Relaxed structures: Pm-3m BaNbO3(100) on P-62m TaN(11-20)

3 cells of BaNbO3(100) on 2 of TaN(11-20), with [011] along [0001]; the film is strained by +3.7% and +0.5% in the plane and −1.0% along its normal. The learned potential PET-MAD placed the film on the substrate, for up to three pairs of terminations. DFT then relaxed up to 6 Å on each side of the interface, with the rest of the substrate held and the rest of the film rigid, and the same atoms of each slab alone.

The interface (9 Ba, 30 N, 9 Nb, 27 O and 30 Ta atoms), relaxed in r2SCAN+rVV10:
105
Lattice="-5.81 0 0 -2.905 -8.9941 0 0 0 38.4" pbc="T T F"
Ta -5.809 -8.982 7.386
Ta -2.904 -8.982 7.386
N -5.808 -4.482 7.641
N -2.903 -4.482 7.641
Ta -7.26 -5.995 7.74
Ta -4.355 -5.995 7.74
Ta -4.358 -2.973 7.732
Ta -1.453 -2.973 7.732
N -5.807 -7.386 8.58
N -2.902 -7.386 8.58
N -5.81 -1.587 8.576
N -2.905 -1.587 8.576
Ta -5.81 -4.496 10.017
Ta -2.905 -4.496 10.017
Ta -7.26 -7.5 10.179
Ta -4.355 -7.5 10.179
Ta -4.355 -1.488 10.179
Ta -1.45 -1.488 10.179
N -5.809 -8.991 10.742
N -2.904 -8.991 10.742
N -5.809 -6.209 11.126
N -2.905 -6.209 11.126
N -5.808 -2.783 11.123
N -2.903 -2.783 11.123
Ta -7.262 -5.996 12.74
Ta -4.357 -5.996 12.74
Ta -4.357 -2.998 12.74
Ta -1.452 -2.998 12.74
Ta -2.905 0 12.74
Ta 0 0 12.74
N -5.81 -4.497 13.297
N -2.905 -4.497 13.297
N -5.81 -7.228 13.76
N -2.905 -7.228 13.76
N -5.81 -1.766 13.76
N -2.905 -1.766 13.76
Ta -7.262 -7.476 15.335
Ta -4.358 -7.476 15.335
Ta -2.905 -4.496 15.337
Ta -4.357 -1.52 15.337
Ta -1.452 -1.52 15.337
Ta -5.809 -4.496 15.355
N -2.904 -8.987 15.844
N -2.905 -0.01 15.849
N -5.809 -6.264 16.365
N -2.905 -6.231 16.362
N -2.904 -2.763 16.366
N -5.81 -2.729 16.373
Ta -2.905 -8.94 17.872
Ta -2.902 -0.056 17.88
Ta -7.262 -6.026 17.97
Ta -4.357 -6.026 17.973
Ta -4.358 -2.969 17.979
Ta -1.449 -2.97 17.981
N -5.809 -4.499 18.506
N -2.904 -4.502 18.684
N -2.904 -7.25 18.807
N -2.904 -1.749 18.813
N -5.81 -7.297 18.893
N -5.808 -1.7 18.921
Nb -5.817 -7.311 20.916
Nb -2.91 -4.354 20.892
Nb -5.815 -1.313 20.909
O -7.226 -5.987 21.044
O -4.392 -5.988 21.038
O -4.315 -3.067 21.025
O -1.491 -3.069 21.017
O -4.396 -0.018 21.047
O -1.412 -0.02 21.052
O -5.811 -7.493 22.949
Ba -2.908 -7.431 22.871
O -2.906 -4.519 22.925
Ba -5.811 -4.444 22.87
O -5.808 -1.554 22.933
Ba -2.907 -1.463 22.858
Nb -5.812 -7.503 24.949
Nb -2.905 -4.508 24.947
Nb -5.812 -1.511 24.948
O -7.266 -6 24.973
O -4.355 -6.002 24.973
O -4.359 -3.004 24.975
O -1.454 -3.004 24.973
O -4.359 -0.009 24.963
O -1.452 -0.01 24.963
Ba -2.907 -7.496 26.937
Ba -5.811 -4.498 26.937
Ba -2.906 -1.5 26.937
O -5.811 -7.496 26.985
O -2.906 -4.498 26.985
O -5.811 -1.5 26.985
O -4.358 -8.992 29.009
Nb -5.811 -7.493 29.019
O -7.263 -5.994 29.009
O -4.359 -5.997 29.01
Nb -2.906 -4.495 29.019
O -4.358 -2.996 29.009
O -1.453 -2.999 29.01
Nb -5.811 -1.497 29.019
O -4.359 -0.001 29.01
Ba -2.901 -7.49 30.857
Ba -5.806 -4.492 30.857
Ba -2.901 -1.494 30.857
O -5.817 -7.501 30.993
O -2.912 -4.503 30.993
O -5.817 -1.505 30.993

The strained slab of Pm-3m BaNbO3(100) alone (9 Ba, 9 Nb and 27 O atoms), relaxed in r2SCAN+rVV10:
45
Lattice="-5.81 0 0 -2.905 -8.9941 0 0 0 24" pbc="T T F"
O -7.255 -6.001 6.986
O -4.35 -6 6.991
O -4.35 -3.003 6.986
O -1.445 -3.002 6.991
O -4.35 -0.004 6.991
O -1.446 -0.005 6.986
Nb -5.804 -7.5 7.052
Nb -2.899 -4.502 7.052
Nb -5.804 -1.504 7.052
Ba -2.898 -7.5 8.871
Ba -5.803 -4.502 8.871
Ba -2.898 -1.504 8.871
O -5.803 -7.5 8.951
O -2.898 -4.502 8.951
O -5.803 -1.504 8.951
Nb -5.803 -7.5 10.982
O -7.255 -6.001 10.989
O -4.35 -6.001 10.987
Nb -2.898 -4.502 10.982
O -4.35 -3.003 10.989
O -1.445 -3.003 10.988
Nb -5.803 -1.504 10.982
O -4.35 -0.005 10.987
O -1.445 -0.005 10.989
O -5.802 -7.5 13.015
Ba -2.898 -7.5 12.968
Ba -5.803 -4.502 12.968
O -2.897 -4.502 13.015
O -5.802 -1.504 13.015
Ba -2.898 -1.504 12.968
Nb -5.802 -7.497 15.049
O -7.254 -5.998 15.039
O -4.35 -6.001 15.04
Nb -2.897 -4.499 15.049
O -4.349 -3 15.039
O -1.445 -3.003 15.04
Nb -5.802 -1.501 15.049
O -4.35 -0.005 15.04
O -1.444 -0.002 15.039
Ba -2.892 -7.494 16.887
Ba -5.797 -4.496 16.887
Ba -2.892 -1.498 16.887
O -5.808 -7.505 17.024
O -2.903 -4.507 17.024
O -5.808 -1.509 17.024

The interface (9 Ba, 30 N, 9 Nb, 27 O and 30 Ta atoms), relaxed in r2SCAN+rVV10:
105
Lattice="-5.81 0 0 -2.905 -8.9941 0 0 0 38.4" pbc="T T F"
Ta -5.809 -8.982 7.15
Ta -2.904 -8.982 7.15
N -5.808 -4.482 7.405
N -2.903 -4.482 7.405
Ta -7.26 -5.995 7.504
Ta -4.355 -5.995 7.504
Ta -4.358 -2.973 7.496
Ta -1.453 -2.973 7.496
N -5.807 -7.386 8.344
N -2.902 -7.386 8.344
N -5.81 -1.587 8.34
N -2.905 -1.587 8.34
Ta -5.81 -4.496 9.781
Ta -2.905 -4.496 9.781
Ta -7.26 -7.5 9.943
Ta -4.355 -7.5 9.943
Ta -4.355 -1.488 9.943
Ta -1.45 -1.488 9.943
N -5.809 -8.991 10.506
N -2.904 -8.991 10.506
N -5.809 -6.209 10.89
N -2.905 -6.209 10.89
N -5.808 -2.783 10.887
N -2.903 -2.783 10.887
Ta -7.262 -5.996 12.504
Ta -4.357 -5.996 12.504
Ta -4.357 -2.998 12.504
Ta -1.452 -2.998 12.504
Ta -2.905 0 12.504
Ta 0 0 12.504
N -5.81 -4.497 13.061
N -2.905 -4.497 13.061
N -5.81 -7.228 13.524
N -2.905 -7.228 13.524
N -5.81 -1.766 13.524
N -2.905 -1.766 13.524
Ta -7.263 -7.483 15.1
Ta -4.358 -7.482 15.108
Ta -5.81 -4.497 15.112
Ta -2.905 -4.497 15.111
Ta -4.357 -1.512 15.101
Ta -1.452 -1.513 15.109
N -2.905 -0.001 15.63
N 0 -0.001 15.63
N -5.8 -6.258 16.118
N -2.915 -6.258 16.118
N -5.82 -2.737 16.121
N -2.895 -2.737 16.121
Ta -7.263 -6.034 17.686
Ta -4.357 -2.952 17.688
Ta -5.799 -0.006 17.675
Ta -2.916 -0.007 17.675
Ta -4.358 -6.045 17.766
Ta -1.451 -2.966 17.769
N -5.798 -4.502 18.304
N -2.918 -4.501 18.305
N -5.83 -7.274 18.662
N -2.886 -7.275 18.662
N -5.809 -1.743 18.687
N -2.905 -1.742 18.687
Ba -1.451 -0.499 20.917
Ba -7.262 -6.46 21.026
Ba -4.356 -3.364 20.988
O -4.355 -6.175 21.324
O -1.45 -3.344 21.31
O -4.355 -0.291 21.309
Nb -4.357 -0.367 23.147
O -5.796 -7.827 23.227
O -2.915 -7.827 23.229
Nb -4.357 -6.356 23.152
Nb -1.452 -3.378 23.158
O -5.797 -1.844 23.225
O -2.914 -1.844 23.227
O -5.824 -4.832 23.284
O -2.888 -4.831 23.282
Ba -7.261 -6.342 25.216
O -4.356 -6.323 25.246
Ba -4.356 -3.341 25.214
O -1.45 -3.304 25.247
O -4.356 -0.322 25.237
Ba -1.451 -0.344 25.202
O -2.904 -7.821 27.25
Nb -4.355 -6.322 27.248
O -5.809 -4.823 27.25
Nb -1.45 -3.325 27.248
O -2.904 -1.825 27.25
Nb -4.355 -0.326 27.248
O -5.809 -7.823 27.251
O -2.904 -4.825 27.251
O -5.809 -1.827 27.251
O -4.358 -6.325 29.283
O -1.453 -3.327 29.283
O -4.358 -0.329 29.283
Ba -7.264 -6.321 29.354
Ba -4.359 -3.323 29.354
Ba -1.454 -0.325 29.354
Nb -4.356 -6.318 31.195
Nb -1.451 -3.32 31.195
Nb -4.356 -0.322 31.195
O -5.813 -7.821 31.254
O -2.907 -7.82 31.251
O -5.812 -4.822 31.251
O -2.908 -4.823 31.254
O -5.813 -1.825 31.254
O -2.907 -1.824 31.251

The strained slab of Pm-3m BaNbO3(100) alone (9 Ba, 9 Nb and 27 O atoms), relaxed in r2SCAN+rVV10:
45
Lattice="-5.81 0 0 -2.905 -8.9941 0 0 0 24" pbc="T T F"
O -4.354 -6.339 7.009
O -1.449 -3.341 7.009
O -4.354 -0.343 7.009
Ba -7.258 -6.335 7.084
Ba -4.353 -3.337 7.084
Ba -1.448 -0.339 7.084
O -5.806 -7.837 8.96
O -2.901 -7.836 8.956
Nb -4.353 -6.337 8.953
O -5.806 -4.838 8.956
O -2.901 -4.838 8.96
Nb -1.448 -3.339 8.953
O -5.806 -1.84 8.96
O -2.901 -1.84 8.956
Nb -4.353 -0.341 8.953
O -4.353 -6.337 10.967
O -1.448 -3.339 10.967
O -4.353 -0.341 10.967
Ba -7.258 -6.337 11.066
Ba -4.353 -3.339 11.066
Ba -1.448 -0.341 11.066
O -5.806 -7.837 13.018
O -2.901 -7.836 13.017
Nb -4.352 -6.337 13.016
O -5.806 -4.838 13.017
O -2.901 -4.839 13.018
Nb -1.447 -3.339 13.016
O -5.806 -1.841 13.018
O -2.901 -1.84 13.017
Nb -4.352 -0.341 13.016
Ba -7.262 -6.336 15.121
O -4.355 -6.339 15.05
Ba -4.357 -3.337 15.121
O -1.45 -3.341 15.05
O -4.355 -0.343 15.05
Ba -1.452 -0.34 15.121
O -5.81 -7.836 17.021
O -2.904 -7.834 17.018
Nb -4.354 -6.333 16.962
O -5.809 -4.836 17.018
O -2.905 -4.838 17.021
Nb -1.449 -3.335 16.962
O -5.81 -1.84 17.021
O -2.904 -1.838 17.018
Nb -4.354 -0.337 16.962
